Relaxed crystal structures

CoBO3 (Ama2), relaxed in r2SCAN:
{"group": "Ama2", "cell": {"a": 5.051, "b": 8.259, "c": 4.102}, "sites": [["Co", "4b", 0.25, 0.7314, 0], ["B", "4a", 0, 0, 0.04], ["O", "4b", 0.25, 0.9953, 0.8424], ["O", "8c", 0.495, 0.8518, 0.2343]]}

CoBO3 (P-31c), relaxed in r2SCAN:
{"group": "P-31c", "cell": {"a": 4.431, "c": 9.236}, "sites": [["Co", "2b", 0, 0, 0], ["Co", "2c", "1/3", "2/3", 0.25], ["B", "4f", "2/3", "1/3", 0.117], ["O", "12i", 0.9763, 0.333, 0.1231]]}
